Relaxed structures from a DFT study of these cases:
- a Se vacancy with added H near the interface of amorphous HfO2 on monolayer WSe2
- a Se vacancy near the interface of amorphous HfO2 on monolayer WSe2

They can include metastable forms and reference structures, such as a clean host or a free molecule. Learned potentials proposed many of the starting structures, and made any amorphous part.

A periodic cell (H9Hf50O104Se31W16, charge -3), relaxed in HSE06+D3(BJ):
210
Lattice="13.1978 0 0 0 11.4296 0 0 0 20.1295" pbc="T T T"
Se 5.124 0.769 1.335
Se 6.895 3.597 1.432
Se 5.169 6.42 1.527
Se 8.538 6.439 1.49
Se 3.471 9.266 1.526
Se 8.478 0.643 1.625
Se 1.873 0.667 1.579
Se 11.83 0.696 1.595
Se 0.278 3.537 1.594
Se 3.534 3.526 1.565
Se 10.214 3.519 1.552
Se 1.899 6.397 1.605
Se 11.85 6.391 1.581
Se 0.258 9.258 1.605
Se 10.217 9.286 1.588
Se 6.909 9.398 1.594
W 5.33 2.578 3.058
W 8.49 2.644 3.148
W 6.88 5.472 3.123
W 5.16 8.361 3.131
W 3.656 11.13 3.1
W 1.925 2.562 3.232
W 11.829 2.585 3.247
W 3.568 5.437 3.199
W 10.168 5.445 3.183
W 1.919 8.31 3.243
W 8.573 8.294 3.183
W 11.82 8.288 3.245
W 6.446 0.029 3.303
W 0.268 5.434 3.253
W 0.262 11.16 3.261
W 10.218 11.158 3.251
H 5.718 0.45 4.805
Se 2.05 0.635 4.838
Se 8.418 0.709 4.806
Se 3.675 3.453 4.794
Se 10.125 3.547 4.838
Se 6.871 3.551 4.784
Se 8.5 6.397 4.817
Se 5.242 6.456 4.762
Se 6.841 9.371 4.755
Se 11.826 0.7 4.927
Se 0.286 3.529 4.9
Se 1.94 6.386 4.881
Se 11.792 6.374 4.887
Se 0.271 9.243 4.901
Se 3.623 9.321 4.858
Se 10.155 9.256 4.883
H 3.07 5.887 6.926
H 5.945 6.636 6.996
O 5.492 3.423 7.299
H 8.519 7.144 7.25
H 0.453 0.316 7.452
O 3.59 6.088 7.716
O 0.206 10.852 7.726
O 1.04 2.071 7.763
O 11.023 2.539 7.809
O 6.21 6.32 7.873
O 8.466 7.741 8.009
Hf 6.041 1.741 8.115
O 2.882 9.378 8.216
O 4.115 0.95 8.287
O 8.034 1.363 8.496
O 13.151 5.015 8.528
Hf 12.767 3.13 8.574
O 1.104 7.658 8.553
Hf 5.059 4.727 8.71
O 11.998 8.624 8.922
O 6.104 11.15 8.978
Hf 2.478 1.88 9.075
O 10.745 6.373 9.053
Hf 3.051 7.511 9.098
Hf 0.73 9.639 9.096
O 3.26 3.78 9.159
Hf 9.993 2.032 9.324
Hf 10.076 8.233 9.318
O 5.079 8.527 9.335
Hf 4.148 10.472 9.297
Hf 6.891 7.489 9.469
O 8.829 3.739 9.636
Hf 12.806 6.675 9.565
O 5.901 2.912 9.721
O 9.928 11.242 9.699
O 2.187 11.388 9.816
O 8.191 9.198 9.887
Hf 7.871 11.228 9.91
O 11.881 1.325 10.153
O 0.924 2.915 10.206
O 6.537 5.517 10.179
O 4.13 6.054 10.217
O 11.347 3.61 10.325
Hf 9.989 5.169 10.617
O 1.692 6.215 10.612
O 2.32 9.017 10.629
O 8.878 7.025 10.741
O 13.121 10.554 10.903
Hf 2.438 4.343 10.994
O 8.421 1.432 11.12
O 3.259 2.098 11.123
Hf 7.376 3.288 11.055
O 13.188 8.002 11.197
O 10.561 8.998 11.227
Hf 11.243 11.127 11.265
O 11.642 6.047 11.402
O 4.36 10.738 11.367
O 6.457 7.846 11.59
O 7.122 10.487 11.722
Hf 12.711 2.627 11.754
Hf 1.751 10.944 11.841
Hf 5.3 6.068 11.902
O 8.912 4.338 12.141
Hf 1.793 7.71 12.133
Hf 8.523 8.75 12.091
O 6.332 1.887 12.337
Hf 4.43 1.258 12.444
O 0.949 4.172 12.372
O 3.842 4.669 12.374
O 6.407 4.439 12.516
O 3.891 7.797 12.499
O 0.789 1.192 12.629
O 11.268 1.276 12.584
Hf 5.364 9.36 12.643
Hf 11.78 7.631 12.665
O 9.401 10.631 12.922
Hf 7.678 0.499 13.182
O 1.422 9.443 13.161
O 11.816 3.689 13.275
O 2.982 0.146 13.351
O 0.502 6.991 13.537
O 9.825 8.042 13.524
O 7.237 8.912 13.736
O 5.637 11.265 13.661
O 8.624 2.232 13.803
O 12.023 9.434 13.757
O 3.715 2.459 13.984
Hf 7.894 4.216 13.96
Hf 0.06 4.992 14.092
O 11.486 6.168 14.146
O 5.321 6.297 14.072
Hf 10.603 2.372 14.197
O 8.032 6.212 14.165
Hf 4.326 4.34 14.424
Hf 1.888 1.507 14.457
O 2.762 5.59 14.558
O 4.914 8.98 14.658
O 0.655 3.046 14.792
Hf 10.331 9.952 14.791
O 10.618 0.543 15.059
O 6.274 3.844 15.082
O 9.636 4.229 15.135
Hf 0.417 9.328 15.144
O 7.68 0.045 15.176
Hf 9.816 6.473 15.186
Hf 3.59 7.283 15.23
Hf 6.709 7.546 15.165
O 1.218 11.244 15.433
Hf 5.646 10.739 15.643
O 2.257 8.664 15.728
O 10.16 8.31 16.013
O 11.49 2.593 16.077
O 0.012 5.102 16.092
O 11.98 10.13 16.198
O 5.244 7.075 16.428
O 2.273 2.084 16.458
O 4.231 3.966 16.517
O 8.001 6.805 16.53
O 0.005 7.8 16.566
O 6.675 9.385 16.704
O 6.062 1.149 16.751
O 4.01 11.114 16.813
O 8.111 2.871 16.916
Hf 0.235 3.176 16.883
O 9.579 10.672 16.918
Hf 11.416 0.552 17.033
O 10.355 5.79 17.023
O 2.991 6.547 17.02
Hf 8.232 0.785 17.073
Hf 6.179 3.386 17.094
Hf 10.116 3.728 17.247
Hf 1.945 0.132 17.395
O 0.068 1.153 17.569
Hf 12.435 6.138 17.772
Hf 1.736 7.962 17.78
O 9.964 1.649 17.902
Hf 10.55 8.997 17.903
Hf 3.182 3.124 18.088
O 11.931 4.09 18.117
O 6.417 5.128 18.077
Hf 4.693 6.438 18.242
O 1.393 9.902 18.188
O 1.386 3.744 18.353
Hf 8.049 6.426 18.439
Hf 5.037 0.545 18.529
O 7.281 0.023 18.649
O 5.178 2.622 18.67
O 8.768 8.404 18.685
O 3.073 1.147 18.775
O 0.82 6.597 18.82
O 11.4 7.529 18.751
Hf 6.929 9.43 18.779
O 11.428 10.674 18.762
O 9.03 4.622 18.89
O 3.595 8.041 18.903
O 6.378 7.467 18.951
O 3.559 4.967 19.12
O 5.104 10.077 19.131
H 4.057 8.882 19.157
H 2.654 5.28 19.293
H 12.208 10.627 19.322
H 8.68 4.06 19.591

A periodic cell (H9Hf50O104Se31W16, charge -3), relaxed in HSE06+D3(BJ):
210
Lattice="13.1978 0 0 0 11.4296 0 0 0 20.1295" pbc="T T T"
Se 5.237 0.657 1.41
Se 6.956 3.529 1.427
Se 1.858 0.636 1.547
Se 8.544 0.632 1.539
Se 10.274 3.499 1.522
Se 5.214 6.323 1.522
Se 8.586 6.374 1.518
Se 6.977 9.183 1.452
Se 11.856 0.634 1.615
Se 3.586 3.398 1.6
Se 0.302 3.516 1.566
Se 1.962 6.365 1.6
Se 11.897 6.364 1.577
Se 0.323 9.215 1.599
Se 10.251 9.231 1.577
Se 3.587 9.286 1.603
W 5.435 2.491 3.102
W 8.562 2.622 3.128
W 6.915 5.376 3.131
W 5.339 8.273 3.121
W 6.774 11.015 3.063
W 1.872 2.482 3.228
W 11.859 2.568 3.23
W 0.316 5.402 3.243
W 3.602 5.359 3.191
W 10.232 5.395 3.181
W 1.978 8.277 3.243
W 8.564 8.281 3.174
W 11.872 8.258 3.239
W 10.18 11.123 3.221
W 3.586 11.3 3.151
W 0.306 11.106 3.267
H 4.834 0.898 4.05
Se 8.373 0.66 4.745
Se 3.683 3.371 4.763
Se 6.951 3.472 4.818
Se 10.18 3.507 4.84
Se 5.276 6.362 4.758
Se 8.542 6.35 4.795
Se 3.721 9.331 4.785
Se 6.878 9.254 4.842
Se 1.991 0.636 4.92
Se 11.813 0.655 4.887
Se 0.294 3.508 4.904
Se 1.996 6.346 4.87
Se 11.842 6.347 4.88
Se 0.329 9.194 4.906
Se 10.188 9.221 4.869
H 3.057 5.932 6.923
H 5.94 6.648 6.984
O 5.479 3.452 7.296
H 8.519 7.139 7.259
H 0.424 0.335 7.457
O 3.567 6.118 7.725
O 0.18 10.868 7.726
O 1.012 2.086 7.772
O 11 2.565 7.81
O 6.19 6.346 7.871
O 8.46 7.744 8.01
Hf 6.019 1.773 8.119
O 2.857 9.395 8.224
O 4.095 0.973 8.287
O 8.012 1.389 8.491
O 13.136 5.035 8.544
Hf 12.745 3.15 8.581
O 1.083 7.678 8.564
Hf 5.033 4.754 8.703
O 11.982 8.644 8.935
O 6.085 11.166 8.961
Hf 2.455 1.9 9.077
O 10.735 6.389 9.065
Hf 3.027 7.53 9.115
Hf 0.711 9.661 9.099
O 3.237 3.798 9.154
Hf 9.973 2.057 9.325
Hf 10.062 8.247 9.325
O 5.055 8.543 9.347
Hf 4.128 10.494 9.291
Hf 6.875 7.507 9.466
O 8.809 3.764 9.635
Hf 12.792 6.693 9.582
O 5.874 2.936 9.724
O 9.908 11.267 9.694
O 2.166 11.408 9.819
O 8.175 9.215 9.878
Hf 7.851 11.246 9.897
O 11.868 1.346 10.143
O 0.908 2.938 10.211
O 6.512 5.54 10.171
O 4.096 6.051 10.224
O 11.327 3.629 10.332
Hf 9.974 5.188 10.628
O 1.668 6.239 10.623
O 2.288 9.04 10.642
O 8.861 7.043 10.747
O 13.099 10.574 10.91
Hf 7.356 3.312 11.049
Hf 2.424 4.365 10.994
O 8.394 1.45 11.114
O 3.238 2.12 11.123
O 13.161 8.019 11.22
O 10.54 9.02 11.236
Hf 11.223 11.152 11.257
O 11.62 6.063 11.422
O 4.338 10.762 11.359
O 6.439 7.859 11.585
O 7.103 10.507 11.707
Hf 12.7 2.648 11.756
Hf 1.727 10.958 11.849
Hf 5.278 6.081 11.899
O 8.904 4.336 12.145
Hf 1.767 7.732 12.149
Hf 8.505 8.773 12.088
O 6.311 1.917 12.342
Hf 4.408 1.28 12.442
O 0.934 4.194 12.377
O 3.83 4.672 12.38
O 6.406 4.468 12.508
O 3.873 7.805 12.477
O 0.766 1.21 12.643
O 11.242 1.304 12.567
Hf 5.337 9.374 12.623
Hf 11.756 7.648 12.689
O 9.382 10.649 12.928
Hf 7.659 0.519 13.166
O 1.405 9.462 13.178
O 11.81 3.701 13.289
O 2.962 0.163 13.354
O 9.793 8.065 13.539
O 0.482 7.007 13.557
O 5.612 11.282 13.641
O 7.21 8.938 13.718
O 8.624 2.239 13.811
O 12.009 9.434 13.804
O 3.694 2.468 13.992
Hf 7.884 4.219 13.959
Hf 0.044 5.011 14.104
O 8.018 6.216 14.146
O 5.291 6.301 14.069
Hf 10.599 2.38 14.2
O 11.461 6.183 14.165
Hf 4.301 4.347 14.43
Hf 1.871 1.516 14.474
O 2.735 5.596 14.569
O 4.879 8.992 14.634
O 0.656 3.072 14.813
Hf 10.298 9.958 14.806
O 10.673 0.543 15.038
O 7.653 0.064 15.15
O 6.252 3.839 15.064
O 9.63 4.251 15.15
Hf 6.679 7.56 15.125
Hf 9.782 6.481 15.202
Hf 3.571 7.285 15.243
Hf 0.4 9.334 15.18
O 1.198 11.251 15.453
Hf 5.613 10.761 15.616
O 2.236 8.654 15.744
O 10.211 8.297 16.02
O 11.475 2.606 16.088
O 13.166 5.125 16.105
O 11.972 10.13 16.268
O 5.236 7.105 16.424
O 2.273 2.088 16.47
O 4.225 3.974 16.528
O 7.976 6.869 16.482
O 13.19 7.811 16.61
O 6.668 9.395 16.636
O 6.049 1.135 16.747
O 9.552 10.659 16.843
O 3.995 11.118 16.817
O 8.1 2.86 16.881
Hf 0.228 3.203 16.896
Hf 11.416 0.574 17.026
Hf 8.219 0.778 17.049
O 3 6.542 17.038
Hf 6.171 3.377 17.079
O 10.204 5.814 17.114
Hf 10.087 3.719 17.265
Hf 1.927 0.144 17.418
O 0.059 1.183 17.579
Hf 12.418 6.159 17.805
Hf 1.747 7.949 17.808
O 9.942 1.644 17.896
Hf 10.609 9.023 17.897
O 6.461 5.125 18.022
Hf 3.186 3.125 18.108
O 11.905 4.115 18.118
Hf 4.735 6.428 18.239
O 1.437 9.891 18.192
O 1.392 3.763 18.356
Hf 8.134 6.409 18.37
Hf 5.032 0.524 18.532
O 7.296 0.009 18.63
O 8.806 8.406 18.636
O 5.191 2.607 18.665
Hf 6.958 9.403 18.666
O 3.076 1.145 18.791
O 0.804 6.589 18.838
O 11.388 7.537 18.785
O 11.362 10.737 18.761
O 8.991 4.561 18.92
O 6.436 7.445 18.913
O 3.613 8.005 18.937
O 3.613 4.95 19.138
O 5.15 10.057 19.114
H 4.058 8.84 19.221
H 2.729 5.274 19.379
H 8.538 4.017 19.576
H 11.64 11.012 19.644

A periodic cell (H9Hf50O104Se32W16, charge -1), relaxed in r2SCAN+rVV10:
211
Lattice="13.1978 0 0 0 11.4296 0 0 0 20.1295" pbc="T T T"
Se 8.648 0.637 1.535
Se 6.966 3.483 1.518
Se 10.308 3.481 1.54
Se 5.277 6.349 1.537
Se 8.635 6.373 1.517
Se 6.996 9.237 1.543
Se 2.002 0.627 1.595
Se 11.939 0.639 1.573
Se 5.306 0.656 1.575
Se 0.373 3.484 1.564
Se 3.639 3.459 1.583
Se 11.943 6.345 1.554
Se 2.007 6.356 1.575
Se 0.373 9.211 1.57
Se 3.636 9.248 1.585
Se 10.3 9.224 1.552
W 8.637 2.548 3.19
W 11.923 2.54 3.239
W 5.325 2.562 3.228
W 0.36 5.391 3.232
W 3.644 5.381 3.217
W 6.976 5.4 3.163
W 10.282 5.395 3.192
W 11.925 8.247 3.227
W 2.018 8.263 3.245
W 5.316 8.281 3.182
W 8.637 8.272 3.198
W 6.992 11.136 3.209
W 10.282 11.122 3.228
W 2.002 2.528 3.258
W 0.366 11.105 3.262
W 3.666 11.124 3.259
Se 7.004 3.519 4.846
Se 8.616 6.349 4.834
Se 5.322 6.357 4.806
Se 2.015 0.626 4.936
Se 11.912 0.642 4.918
Se 5.352 0.663 4.899
Se 8.63 0.658 4.883
Se 0.354 3.503 4.915
Se 3.659 3.491 4.902
Se 10.258 3.508 4.877
Se 2.001 6.345 4.883
Se 11.904 6.343 4.897
Se 0.364 9.193 4.919
Se 3.69 9.202 4.904
Se 6.975 9.216 4.859
Se 10.271 9.209 4.891
H 5.774 6.785 7.014
H 2.73 5.718 7.227
O 5.446 3.456 7.318
H 8.495 7.039 7.313
H 0.348 0.381 7.515
O 3.483 6.161 7.639
O 0.885 2.08 7.733
O 0.118 10.878 7.681
O 10.903 2.454 7.844
O 6.09 6.411 7.849
O 8.399 7.749 7.962
O 3.978 0.948 8.151
O 2.847 9.449 8.192
Hf 5.84 1.798 8.304
H 6.089 10.827 8.265
O 7.827 1.347 8.48
O 13.017 5.021 8.466
O 1.014 7.693 8.499
Hf 12.621 3.138 8.616
Hf 4.957 4.819 8.694
O 11.911 8.669 8.892
Hf 2.366 1.906 9.022
O 3.113 3.839 9.046
O 10.653 6.419 9.002
Hf 2.964 7.6 9.074
Hf 0.614 9.674 9.097
Hf 9.982 8.288 9.298
O 5.044 8.627 9.327
Hf 4.163 10.544 9.257
Hf 9.868 2.004 9.41
Hf 12.72 6.694 9.533
Hf 6.825 7.543 9.457
O 8.717 3.746 9.597
O 5.715 3.19 9.792
O 8.061 9.253 9.809
O 9.742 11.274 9.815
O 2.133 11.418 9.782
Hf 7.607 11.262 9.88
O 5.657 0.66 10.17
O 0.811 2.901 10.193
O 6.482 5.616 10.164
O 4.05 6.139 10.167
O 11.735 1.327 10.261
O 11.239 3.62 10.325
Hf 9.886 5.195 10.552
O 1.58 6.207 10.561
O 2.175 8.989 10.583
O 8.786 7.078 10.704
O 13.049 10.575 10.892
O 3.186 2.186 11.044
Hf 2.358 4.33 10.963
O 8.313 1.486 11.115
Hf 7.263 3.345 11.053
O 13.087 8.005 11.178
O 10.476 8.994 11.204
Hf 11.141 11.095 11.342
O 11.54 6.053 11.367
O 4.123 10.552 11.374
O 6.378 7.888 11.58
O 7.093 10.469 11.742
Hf 12.654 2.607 11.797
Hf 1.746 10.943 11.796
Hf 5.217 6.115 11.859
Hf 4.511 1.193 12.127
O 8.824 4.379 12.091
Hf 1.709 7.677 12.088
Hf 8.443 8.775 12.073
O 3.748 4.738 12.325
O 0.88 4.197 12.356
O 6.317 2.031 12.484
O 6.313 4.518 12.544
O 3.79 7.779 12.466
O 0.791 1.225 12.61
Hf 11.688 7.628 12.641
Hf 5.25 9.336 12.628
O 11.293 1.202 12.753
O 9.399 10.673 12.894
Hf 7.647 0.55 13.127
O 1.388 9.46 13.141
O 3.013 0.213 13.227
O 11.783 3.691 13.315
O 9.749 8.055 13.504
O 0.447 7.03 13.555
O 11.938 9.496 13.648
O 5.604 11.284 13.572
O 7.165 8.919 13.736
O 8.629 2.25 13.796
O 3.755 2.475 13.847
Hf 7.885 4.213 13.922
O 5.252 6.339 14.043
Hf 0.036 5.013 14.104
O 8.015 6.211 14.109
O 11.442 6.171 14.136
Hf 10.575 2.373 14.261
Hf 4.363 4.306 14.331
Hf 1.974 1.561 14.361
O 2.741 5.519 14.589
O 4.787 8.994 14.637
O 0.707 3.103 14.796
Hf 10.273 10.015 14.767
Hf 0.391 9.43 15.009
O 6.298 3.88 15.077
O 9.635 4.247 15.147
Hf 6.66 7.513 15.086
O 7.711 11.358 15.1
Hf 9.775 6.482 15.165
Hf 3.518 7.225 15.239
O 10.226 0.633 15.321
O 1.31 11.237 15.363
Hf 5.658 10.73 15.517
O 2.044 8.52 15.742
O 10.197 8.341 15.938
O 11.983 10.325 15.99
O 11.537 2.574 16.101
O 13.161 5.168 16.132
O 2.331 2.074 16.416
O 5.211 7.082 16.409
O 4.276 3.946 16.484
O 7.975 6.83 16.45
O 6.098 1.127 16.627
O 6.699 9.34 16.576
O 4.048 11.057 16.774
Hf 8.348 0.757 16.927
O 8.167 2.834 16.876
Hf 0.282 3.194 16.852
O 12.873 7.997 16.858
Hf 11.434 0.554 17.14
Hf 6.229 3.379 17.062
O 10.234 5.823 17.1
O 2.967 6.554 17.077
O 9.655 10.58 17.185
Hf 1.991 0.141 17.336
Hf 10.126 3.707 17.259
O 0.132 1.166 17.557
Hf 1.693 7.983 17.805
Hf 10.852 8.875 17.796
Hf 12.395 6.097 17.904
O 10.006 1.669 18.001
Hf 3.25 3.102 18.03
O 6.475 5.119 18.054
O 11.935 4.072 18.16
Hf 4.758 6.464 18.226
O 1.418 9.943 18.245
O 1.456 3.756 18.324
Hf 8.193 6.415 18.327
Hf 5.11 0.487 18.389
O 7.342 0.037 18.527
Hf 7.112 9.414 18.521
O 5.255 2.562 18.649
O 8.895 8.351 18.604
O 3.141 1.115 18.74
O 11.813 10.511 18.687
O 9.031 4.551 18.925
O 0.829 6.593 18.876
O 6.481 7.484 18.904
O 3.617 8.075 18.912
H 12.768 10.384 18.853
O 11.289 7.374 18.953
O 3.651 4.944 19.122
H 4.123 8.909 19.124
O 5.287 10.076 19.14
H 2.725 5.254 19.195
H 8.49 3.957 19.462

A periodic cell (H9Hf50O104Se32W16, charge +1), relaxed in r2SCAN+rVV10:
211
Lattice="13.1978 0 0 0 11.4296 0 0 0 20.1295" pbc="T T T"
Se 8.667 0.66 1.545
Se 6.983 3.509 1.528
Se 10.328 3.506 1.547
Se 5.294 6.375 1.547
Se 8.653 6.399 1.525
Se 2.015 0.653 1.611
Se 5.325 0.685 1.591
Se 11.956 0.664 1.586
Se 0.388 3.51 1.579
Se 3.654 3.484 1.599
Se 2.02 6.379 1.587
Se 11.961 6.369 1.566
Se 0.385 9.236 1.58
Se 10.317 9.248 1.562
Se 3.652 9.277 1.604
Se 7.015 9.263 1.553
W 5.344 2.591 3.242
W 8.657 2.572 3.196
W 0.375 5.415 3.248
W 3.662 5.411 3.228
W 6.994 5.428 3.172
W 10.299 5.419 3.201
W 5.343 8.302 3.193
W 8.656 8.298 3.208
W 11.94 8.27 3.24
W 10.3 11.144 3.24
W 7.012 11.161 3.222
W 2.014 2.553 3.273
W 11.939 2.565 3.252
W 2.024 8.283 3.251
W 0.382 11.129 3.276
W 3.682 11.163 3.272
Se 7.03 3.549 4.85
Se 5.343 6.383 4.821
Se 8.636 6.374 4.842
Se 5.379 0.695 4.921
Se 8.652 0.685 4.891
Se 11.927 0.665 4.93
Se 0.367 3.527 4.932
Se 3.672 3.521 4.908
Se 10.274 3.533 4.887
Se 2.018 6.371 4.897
Se 11.916 6.366 4.909
Se 0.375 9.216 4.929
Se 3.706 9.228 4.887
Se 6.998 9.241 4.87
Se 10.287 9.232 4.904
Se 2.028 0.654 4.951
H 5.796 6.626 7.043
H 2.81 9.446 7.087
H 2.818 5.639 7.152
O 5.442 3.376 7.27
H 8.472 6.989 7.319
H 0.346 0.291 7.58
O 3.515 6.023 7.702
O 0.941 2.038 7.778
O 10.987 2.486 7.826
O 0.101 10.798 7.767
O 6.11 6.277 7.892
O 8.381 7.678 7.994
Hf 5.949 1.676 8.111
O 2.794 9.408 8.055
O 4.015 0.893 8.292
O 7.952 1.306 8.46
O 13.129 5.016 8.479
O 1.048 7.655 8.54
Hf 12.699 3.141 8.622
Hf 5.007 4.653 8.727
O 11.915 8.605 8.904
O 10.672 6.358 9.012
O 6.002 11.106 9.031
Hf 2.39 1.849 9.09
O 3.189 3.738 9.171
Hf 2.975 7.401 9.167
Hf 0.564 9.604 9.204
Hf 9.922 1.991 9.344
Hf 9.989 8.224 9.306
O 4.943 8.483 9.293
Hf 4.091 10.445 9.367
Hf 12.726 6.656 9.539
Hf 6.821 7.444 9.472
O 8.783 3.721 9.605
O 5.82 2.866 9.716
O 9.872 11.186 9.718
O 8.096 9.166 9.844
O 2.087 11.35 9.805
Hf 7.82 11.199 9.905
O 0.847 2.89 10.244
O 6.494 5.455 10.178
O 4.074 5.981 10.219
O 11.728 1.336 10.289
O 11.329 3.653 10.329
O 2.349 8.992 10.477
Hf 9.932 5.163 10.6
O 1.658 6.236 10.599
O 8.793 7.003 10.722
Hf 7.319 3.299 11.031
Hf 2.362 4.344 11.014
O 13.044 10.603 10.971
O 8.4 1.429 11.1
O 3.142 1.997 11.146
O 13.156 8.064 11.132
O 10.488 8.967 11.209
O 11.594 6.094 11.37
O 4.285 10.737 11.383
Hf 11.135 11.11 11.373
O 6.372 7.823 11.56
O 7.077 10.473 11.708
Hf 12.619 2.667 11.818
Hf 5.237 6.031 11.909
Hf 1.688 11.119 11.851
O 8.874 4.32 12.122
Hf 1.733 7.798 12.118
Hf 8.449 8.713 12.072
O 6.299 1.89 12.301
O 0.875 4.237 12.38
O 3.77 4.635 12.396
O 3.815 7.794 12.445
Hf 4.398 1.281 12.472
O 6.357 4.428 12.518
Hf 11.71 7.672 12.642
Hf 5.285 9.341 12.629
O 0.751 1.28 12.704
O 11.255 1.252 12.757
O 9.384 10.66 12.881
Hf 7.65 0.509 13.141
O 1.38 9.543 13.115
O 2.953 0.175 13.399
O 11.797 3.724 13.364
O 9.755 8.029 13.489
O 0.471 7.1 13.554
O 5.61 11.28 13.633
O 7.146 8.898 13.702
O 11.914 9.53 13.669
O 8.556 2.243 13.811
Hf 7.856 4.219 13.945
O 3.711 2.474 14.021
Hf 0.065 5.064 14.147
O 7.991 6.221 14.093
O 11.473 6.218 14.147
O 5.226 6.295 14.051
Hf 10.537 2.414 14.271
Hf 1.89 1.549 14.514
Hf 4.272 4.359 14.466
O 2.66 5.589 14.6
O 4.792 8.985 14.636
Hf 10.226 10.052 14.803
O 0.715 3.151 14.862
O 6.24 3.892 15.086
O 9.621 4.264 15.137
Hf 6.644 7.513 15.103
Hf 0.335 9.43 15.061
O 7.723 11.314 15.115
Hf 9.772 6.494 15.152
O 10.22 0.669 15.314
Hf 3.484 7.283 15.269
O 1.223 11.249 15.466
Hf 5.631 10.722 15.577
O 2.045 8.592 15.767
O 10.16 8.356 15.934
O 11.934 10.33 16.026
O 11.519 2.606 16.113
O 13.159 5.205 16.169
O 7.964 6.819 16.444
O 5.19 7.065 16.404
O 2.304 2.084 16.506
O 6.081 1.131 16.631
O 4.227 3.987 16.553
O 6.675 9.321 16.593
O 12.881 8.037 16.836
O 4.017 11.068 16.82
Hf 8.321 0.781 16.931
O 8.142 2.867 16.865
Hf 0.251 3.235 16.923
Hf 6.209 3.399 17.083
O 10.235 5.84 17.087
O 2.945 6.59 17.089
Hf 11.411 0.588 17.157
O 9.624 10.604 17.159
Hf 10.106 3.732 17.27
Hf 1.953 0.154 17.439
O 0.096 1.2 17.619
Hf 1.678 8.017 17.839
Hf 10.817 8.909 17.796
Hf 12.373 6.129 17.919
O 9.973 1.691 18.002
Hf 3.225 3.121 18.118
O 6.456 5.137 18.063
O 11.911 4.104 18.185
Hf 4.74 6.482 18.242
Hf 8.172 6.433 18.335
O 1.39 9.957 18.334
Hf 5.099 0.503 18.425
O 1.431 3.78 18.393
O 7.325 0.053 18.529
Hf 7.098 9.43 18.55
O 8.877 8.37 18.596
O 5.248 2.577 18.668
O 11.744 10.549 18.71
O 3.131 1.129 18.809
O 9.018 4.578 18.928
O 0.805 6.631 18.893
O 11.276 7.418 18.948
O 6.466 7.499 18.908
O 3.612 8.099 18.921
H 12.684 10.425 18.942
H 4.115 8.929 19.149
O 3.632 4.982 19.158
H 2.709 5.296 19.248
O 5.277 10.093 19.164
H 8.496 3.988 19.489
